Relaxed structures: In2Ti2O7

In In2Ti2O7, one O atom in 21 (2-fold site) was replaced by H, P or S. All runs used one cell of 33 atoms, in which the atoms and the lattice relaxed.

In2Ti2O7 (C2/m), relaxed in r2SCAN (VASP):
{"group": "C2/m", "cell": {"a": 6.499, "b": 9.085, "c": 5.219, "beta": 100.63}, "sites": [["In", "4g", 0, 0.3116, 0], ["O", "2c", 0, 0, 0.5], ["O", "4i", 0.0704, 0.5, 0.2729], ["O", "8j", 0.2321, 0.17, 0.2063], ["Ti", "4i", 0.2494, 0.5, 0.6006]]}

H substituting for O (2-fold site) in In2Ti2O7 (C2/m), 1 in 21, spin-polarized, relaxed in r2SCAN (VASP):
{"group": "C2/m", "cell": {"a": 13.228, "b": 9.127, "c": 7.562, "beta": 94.33}, "sites": [["H", "2b", 0, 0.5, 0], ["In", "4h", 0, 0.311, 0.5], ["In", "8j", 0.1679, 0.1882, 0.8327], ["O", "4i", 0.06, 0.5, 0.3547], ["O", "4i", 0.0993, 0, 0.9719], ["O", "4i", 0.1651, 0, 0.3365], ["O", "4i", 0.2379, 0, 0.6985], ["O", "8j", 0.0097, 0.1692, 0.7226], ["O", "8j", 0.1585, 0.3305, 0.6076], ["O", "8j", 0.1727, 0.3309, 0.0517], ["Ti", "4i", 0.0473, 0, 0.198], ["Ti", "4i", 0.1186, 0.5, 0.1386], ["Ti", "4i", 0.2166, 0.5, 0.5334]]}

H substituting for O (2-fold site) in In2Ti2O7 (C2/m), 1 in 21, spin-polarized, relaxed in PBEsol (VASP):
{"group": "C2/m", "cell": {"a": 13.212, "b": 9.133, "c": 7.54, "beta": 94.36}, "sites": [["H", "2b", 0, 0.5, 0], ["In", "4h", 0, 0.3109, 0.5], ["In", "8j", 0.167, 0.1881, 0.8324], ["O", "4i", 0.0601, 0.5, 0.3533], ["O", "4i", 0.0992, 0, 0.971], ["O", "4i", 0.1655, 0, 0.3359], ["O", "4i", 0.2384, 0, 0.6992], ["O", "8j", 0.009, 0.1694, 0.7232], ["O", "8j", 0.1581, 0.3307, 0.6073], ["O", "8j", 0.1724, 0.3314, 0.053], ["Ti", "4i", 0.0475, 0, 0.1977], ["Ti", "4i", 0.1205, 0.5, 0.1396], ["Ti", "4i", 0.2164, 0.5, 0.5337]]}

P substituting for O (2-fold site) in In2Ti2O7 (C2/m), 1 in 21, spin-polarized, relaxed in r2SCAN (VASP):
33
Lattice="5.6352 -0.0312 5.0478 4.4299 -4.4717 -5.1445 4.4537 4.5902 -5.2277" pbc="T T T"
Ti 10.376 0.087 -8.43
P 8.398 1.097 -7.446
Ti 6.208 0.153 -7.107
O 11.048 0.041 -6.658
O 6.506 -1.419 -6.323
O 6.134 1.68 -5.976
In 8.02 2.758 -5.541
In 7.817 -2.765 -5.287
In 4.445 -1.735 -5.177
O 5.899 -3.025 -4.372
O 9.074 -1.442 -4.196
O 9.301 1.633 -4.24
O 11.36 0.019 -3.856
O 4.583 -0.063 -3.783
O 5.21 3.086 -3.788
Ti 8.966 0.115 -3.254
O 7.231 0.323 -2.857
Ti 5.563 0.107 -2.162
O 9.794 -0.025 -1.552
O 3.222 -0.006 -1.482
O 8.792 -3.079 -1.187
O 8.664 2.941 -1.173
O 5.34 1.601 -1.128
O 5.761 -1.27 -1.033
In 6.79 -2.863 -0.083
In 6.687 2.833 -0.095
In 9.895 1.691 0.006
O 7.921 1.424 0.932
O 8.119 -1.627 0.963
O 3.482 -0.214 1.318
Ti 7.903 -0.102 1.946
O 6.169 -0.213 2.482
Ti 4.431 -0.178 3.003

P substituting for O (2-fold site) in In2Ti2O7 (C2/m), 1 in 21, spin-polarized, relaxed in PBEsol (VASP):
33
Lattice="5.6095 0.0091 4.9994 4.4348 -4.483 -5.1588 4.491 4.5911 -5.2051" pbc="T T T"
Ti 10.378 0.164 -8.481
P 8.38 1.244 -7.578
Ti 6.273 0.132 -7.099
O 11.007 0.068 -6.7
O 6.84 -1.373 -6.463
O 6.188 1.632 -5.903
In 8.028 2.754 -5.539
In 7.892 -2.781 -5.322
O 5.938 -2.948 -4.479
O 9.155 -1.498 -4.203
O 9.272 1.589 -4.241
O 11.357 0.025 -3.895
O 4.588 -0.058 -3.761
O 5.182 3.203 -3.842
Ti 9.013 0.054 -3.265
O 7.281 0.181 -2.827
Ti 5.596 0.077 -2.162
O 9.869 -0.073 -1.563
O 3.215 0.004 -1.481
O 8.708 -3.058 -1.186
O 5.395 1.604 -1.194
O 8.666 2.97 -1.221
O 5.716 -1.263 -0.982
In 6.735 -2.873 -0.093
In 9.962 -1.742 -0.089
In 6.702 2.863 -0.14
In 9.91 1.73 -0.019
O 7.929 1.453 0.876
O 8.032 -1.582 0.973
O 3.442 -0.171 1.301
Ti 7.848 -0.032 1.93
O 6.115 -0.104 2.468
Ti 4.38 -0.122 2.979

S substituting for O (2-fold site) in In2Ti2O7 (C2/m), 1 in 21, relaxed in r2SCAN (VASP):
{"group": "C2", "cell": {"a": 13.654, "b": 9.05, "c": 7.548, "beta": 90.42}, "sites": [["In", "2b", 0, 0.0237, 0.5], ["In", "2b", 0, 0.6525, 0.5], ["In", "4c", 0.1432, 0.5389, 0.8383], ["In", "4c", 0.154, 0.152, 0.8317], ["O", "4c", 0.0046, 0.1664, 0.7208], ["O", "4c", 0.005, 0.4866, 0.6961], ["O", "4c", 0.07, 0.8388, 0.3627], ["O", "4c", 0.0998, 0.3421, 0.9783], ["O", "4c", 0.1338, 0.9898, 0.0255], ["O", "4c", 0.1506, 0.6757, 0.6109], ["O", "4c", 0.1567, 0.0153, 0.6019], ["O", "4c", 0.1742, 0.3323, 0.3437], ["O", "4c", 0.2053, 0.662, 0.0482], ["O", "4c", 0.2378, 0.3542, 0.7083], ["S", "2a", 0, 0.7018, 0], ["Ti", "4c", 0.062, 0.332, 0.2155], ["Ti", "4c", 0.1337, 0.8264, 0.141], ["Ti", "4c", 0.2131, 0.844, 0.5297]]}

S substituting for O (2-fold site) in In2Ti2O7 (C2/m), 1 in 21, relaxed in PBEsol (VASP):
{"group": "C2", "cell": {"a": 13.609, "b": 9.048, "c": 7.534, "beta": 90.54}, "sites": [["In", "2b", 0, 0.0236, 0.5], ["In", "2b", 0, 0.6534, 0.5], ["In", "4c", 0.1422, 0.5397, 0.8387], ["In", "4c", 0.154, 0.1516, 0.8313], ["O", "4c", 0.004, 0.4871, 0.696], ["O", "4c", 0.0044, 0.1664, 0.7207], ["O", "4c", 0.0695, 0.8392, 0.362], ["O", "4c", 0.0988, 0.3418, 0.9765], ["O", "4c", 0.1325, 0.989, 0.0245], ["O", "4c", 0.1507, 0.6758, 0.6101], ["O", "4c", 0.1568, 0.0151, 0.601], ["O", "4c", 0.1744, 0.3321, 0.342], ["O", "4c", 0.2052, 0.662, 0.0484], ["O", "4c", 0.2379, 0.3542, 0.7085], ["S", "2a", 0, 0.7008, 0], ["Ti", "4c", 0.0615, 0.332, 0.2142], ["Ti", "4c", 0.1339, 0.8268, 0.1417], ["Ti", "4c", 0.2135, 0.8439, 0.5295]]}
